Relaxed point defects in PbSnTe2 (P4/mmm)

Each is one defect in a periodic cell, named by the atoms that it adds and removes. Nearby atoms may have rearranged, and its site needn't be the most stable one. Unless it was free, the lattice is the bulk crystal's, which may come from another functional.

One interstitial Au atom (AuPb12Sn12Te24, charge +3), relaxed in r2SCAN+rVV10:
49
Lattice="-4.5366 -9.0731 -6.4141 4.5366 -9.0731 6.4141 -9.0731 4.5366 6.4141" pbc="T T T"
Te -4.889 -9.091 -3.326
Sn -6.891 -6.748 -3.137
Sn -2.305 -11.766 -2.937
Sn -2.218 -6.388 -2.918
Te -2.295 -11.444 -0.088
Pb -4.535 -9.076 -0.131
Te -6.807 -6.83 -0.081
Te -11.301 -6.747 -0.13
Te -2.303 -2.285 -0.093
Te -2.197 -6.742 -0.041
Pb -4.578 -4.57 0.014
Pb -9.023 -4.485 -0.027
Te 0.057 -13.632 3.148
Te -4.632 -13.55 3.145
Te -9.114 -9.06 3.128
Te -4.413 -9.125 3.085
Te -0.002 -9.107 3.11
Au -11.324 -4.535 3.054
Te -8.687 -4.506 3.122
Te -0.009 -4.499 3.135
Te -9.046 -0.063 3.1
Te -4.498 0.12 3.125
Sn 2.203 -11.299 3.24
Sn -6.738 -6.875 3.249
Sn 2.274 -6.858 3.242
Te -4.544 -4.676 3.159
Sn -2.382 -2.402 3.232
Sn -6.892 -11.453 3.277
Sn -6.703 -2.112 3.284
Sn -2.201 -11.23 3.364
Sn -2.377 -6.873 3.361
Te -6.823 -11.381 6.282
Te -2.206 -11.328 6.325
Pb -4.598 -9.14 6.308
Pb 4.465 -9.121 6.347
Te -2.324 -6.867 6.333
Te -6.762 -6.807 6.346
Te 2.276 -6.756 6.273
Pb -9.069 -4.563 6.332
Te -6.816 -2.285 6.313
Te -2.262 -2.213 6.315
Pb -4.557 -0.017 6.339
Pb -9.002 -9.083 6.381
Pb 0.039 -8.994 6.374
Pb -0.097 -4.597 6.414
Pb -4.525 -4.499 6.381
Pb -9.02 0.11 6.363
Te -4.523 -4.521 9.551
Sn -2.19 -6.728 9.726

One interstitial Au atom (AuPb12Sn12Te24, charge +1), relaxed in r2SCAN+rVV10:
49
Lattice="-4.5366 -9.0731 -6.4141 4.5366 -9.0731 6.4141 -9.0731 4.5366 6.4141" pbc="T T T"
Te -4.859 -9.116 -3.275
Sn -6.848 -6.711 -3.203
Sn -2.297 -11.793 -3.091
Sn -2.236 -6.328 -3.06
Te -2.269 -11.406 -0.077
Pb -4.547 -9.089 -0.106
Te -11.293 -6.793 -0.067
Te -6.792 -6.841 -0.069
Te -2.241 -6.756 -0.053
Te -2.29 -2.311 -0.07
Pb -9.042 -4.505 -0.02
Pb -4.609 -4.538 0.007
Au -11.304 -4.516 3.043
Te -9.006 -9.136 3.146
Te -4.504 -9.135 3.14
Te 0.038 -9.092 3.128
Te -8.682 -4.509 3.14
Te -8.966 0.032 3.148
Te -4.459 0.087 3.136
Te -4.532 -13.578 3.169
Te -0.035 -13.571 3.169
Sn 2.207 -11.244 3.219
Sn -6.775 -6.917 3.212
Sn 2.255 -6.863 3.201
Te -4.561 -4.66 3.181
Te -0.062 -4.609 3.171
Sn -2.379 -2.418 3.231
Sn -6.728 -2.072 3.221
Sn -6.821 -11.416 3.282
Sn -2.29 -11.263 3.265
Sn -2.398 -6.823 3.269
Te -2.229 -11.302 6.342
Pb -4.597 -9.084 6.341
Te 2.299 -6.785 6.318
Pb -9.092 -4.518 6.318
Te -6.793 -2.271 6.342
Te -2.263 -2.281 6.338
Pb -4.534 -0.005 6.337
Te -6.805 -11.376 6.352
Pb -9.049 -9.07 6.378
Pb 4.471 -9.114 6.381
Pb 0.022 -9.022 6.355
Te -6.8 -6.809 6.363
Te -2.288 -6.845 6.352
Pb -0.05 -4.56 6.408
Pb -4.556 -4.522 6.397
Pb -9.055 0.054 6.387
Te -4.537 -4.559 9.587
Sn -2.185 -6.732 9.688

One interstitial Au atom (AuPb12Sn12Te24, charge -1), relaxed in r2SCAN+rVV10:
49
Lattice="-4.5366 -9.0731 -6.4141 4.5366 -9.0731 6.4141 -9.0731 4.5366 6.4141" pbc="T T T"
Pb -4.483 -9.048 -6.331
Sn -6.891 -6.765 -3.16
Sn -2.336 -11.584 -3.076
Te -5.008 -9.119 -3.117
Te -2.339 -6.939 -0.097
Pb -0.08 -4.63 -0.066
Pb -4.494 -13.575 0.016
Pb -0.077 -13.606 -0.007
Te -2.243 -11.223 -0.035
Pb -4.677 -9.116 -0.024
Pb -8.999 -9.01 -0.012
Te -6.787 -6.707 0.011
Pb -9.111 -4.507 0.01
Pb -4.471 -4.514 0.018
Te -2.226 -2.241 0.003
Au -11.293 -4.673 1.944
Te -9.065 -0.062 3.133
Te -4.653 -13.582 3.201
Te 0.051 -13.568 3.209
Sn -6.857 -11.415 3.18
Sn 2.217 -11.374 3.227
Sn -2.237 -11.281 3.249
Te -9.148 -9.073 3.198
Te -4.405 -9.052 3.179
Te -0.007 -9.107 3.211
Sn -2.306 -6.86 3.17
Te -4.586 -4.651 3.214
Te -0.012 -4.506 3.164
Sn -2.329 -2.357 3.248
Sn -11.335 -2.168 3.156
Te -4.469 0.123 3.197
Sn -6.735 -6.809 3.25
Te -8.596 -4.43 3.291
Sn -6.72 -2.18 3.251
Te -6.751 -11.094 6.248
Te -6.879 2.042 6.218
Pb -4.455 -9.007 6.346
Te -2.194 -6.714 6.331
Te -2.252 -11.359 6.387
Pb 0.007 -9.079 6.413
Te -6.84 -6.87 6.43
Te 2.249 -6.811 6.414
Pb -4.604 -4.6 6.441
Pb -8.967 -4.477 6.398
Te -2.349 -2.38 6.39
Te -6.732 -2.19 6.442
Sn -2.251 -6.845 9.584
Te -4.503 -4.495 9.636
Sn -6.748 -2.281 9.643

One interstitial Au atom (AuPb12Sn12Te24, atomic moments summing to 0.6 μB), loosely relaxed in r2SCAN+rVV10:
49
Lattice="-4.5366 -9.0731 -6.4141 4.5366 -9.0731 6.4141 -9.0731 4.5366 6.4141" pbc="T T T"
Te -4.927 -9.164 -3.268
Sn -6.848 -6.735 -3.217
Sn -2.293 -11.756 -3.115
Sn -2.244 -6.306 -3.079
Te -2.233 -15.844 -0.085
Te -2.286 -11.415 -0.08
Pb -4.536 -9.073 -0.111
Te -6.809 -6.846 -0.072
Te -2.301 -2.324 -0.075
Te -11.29 -6.783 -0.046
Te -2.225 -6.754 -0.037
Pb -4.608 -4.56 0.007
Pb -9.034 -4.488 -0.004
Pb -0.07 -0.046 -0.019
Te -9.029 -9.132 3.147
Te -4.489 -9.13 3.136
Te 0.036 -9.098 3.121
Au -11.317 -4.469 3.06
Te -8.632 -4.542 3.136
Te -8.946 0.031 3.15
Te -4.468 0.101 3.138
Te -4.557 -13.59 3.175
Te -0.062 -13.571 3.173
Sn -2.283 -11.265 3.241
Sn 2.199 -11.269 3.214
Sn -6.742 -6.888 3.214
Te -4.565 -4.659 3.185
Te -0.051 -4.59 3.173
Sn -2.356 -2.395 3.224
Sn -6.738 -2.083 3.211
Sn -6.819 -11.425 3.265
Sn -2.385 -6.82 3.256
Te -6.818 -11.377 6.343
Te -2.212 -11.297 6.348
Pb -4.595 -9.101 6.342
Pb 0.036 -9.013 6.348
Te -2.293 -6.852 6.343
Pb -9.102 -4.54 6.307
Te -6.807 -2.285 6.342
Pb -4.542 -0.015 6.34
Pb -9.042 -9.062 6.38
Te -6.784 -6.808 6.383
Pb -0.053 -4.574 6.411
Pb -4.546 -4.517 6.405
Te -2.257 -2.274 6.369
Pb -9.052 0.057 6.387
Te -4.544 -4.558 9.591
Sn -6.794 -2.308 9.609
Sn -2.198 -6.747 9.686

One interstitial Au atom (AuPb12Sn12Te24, charge +2, atomic moments summing to 0.6 μB), relaxed in r2SCAN+rVV10:
49
Lattice="-4.5366 -9.0731 -6.4141 4.5366 -9.0731 6.4141 -9.0731 4.5366 6.4141" pbc="T T T"
Te -4.876 -9.095 -3.307
Sn -6.872 -6.73 -3.155
Sn -2.313 -11.794 -3.003
Sn -2.22 -6.362 -3.004
Te -2.291 -11.428 -0.082
Pb -4.525 -9.074 -0.128
Te -11.299 -6.761 -0.1
Te -6.802 -6.835 -0.082
Te -2.216 -6.741 -0.06
Te -2.301 -2.297 -0.091
Pb -4.588 -4.564 0.001
Pb -9.02 -4.496 -0.02
Au -11.317 -4.543 3.042
Te -9.067 -9.106 3.138
Te -4.461 -9.121 3.105
Te 0.007 -9.096 3.116
Te -8.687 -4.503 3.131
Te -9.006 0.004 3.127
Te -4.484 0.113 3.131
Te -4.589 -13.567 3.159
Te 0.01 -13.583 3.152
Sn 2.196 -11.283 3.239
Sn -6.751 -6.889 3.238
Sn 2.278 -6.862 3.235
Te -4.559 -4.661 3.164
Te -0.05 -4.558 3.151
Sn -2.36 -2.407 3.235
Sn -6.86 -11.446 3.281
Sn -2.232 -11.242 3.327
Sn -2.386 -6.862 3.325
Sn -6.722 -2.099 3.262
Te -6.819 -11.382 6.321
Te -2.215 -11.307 6.332
Pb -4.593 -9.124 6.326
Te -2.309 -6.857 6.341
Te -6.775 -6.8 6.347
Te 2.287 -6.764 6.293
Pb -9.091 -4.555 6.321
Te -6.817 -2.279 6.326
Te -2.257 -2.237 6.324
Pb -4.55 -0.02 6.346
Pb -9.015 -9.077 6.381
Pb 4.464 -9.122 6.362
Pb 0.041 -9.009 6.363
Pb -0.079 -4.589 6.41
Pb -4.525 -4.505 6.385
Pb -9.032 0.082 6.375
Te -4.533 -4.527 9.565
Sn -2.185 -6.735 9.723
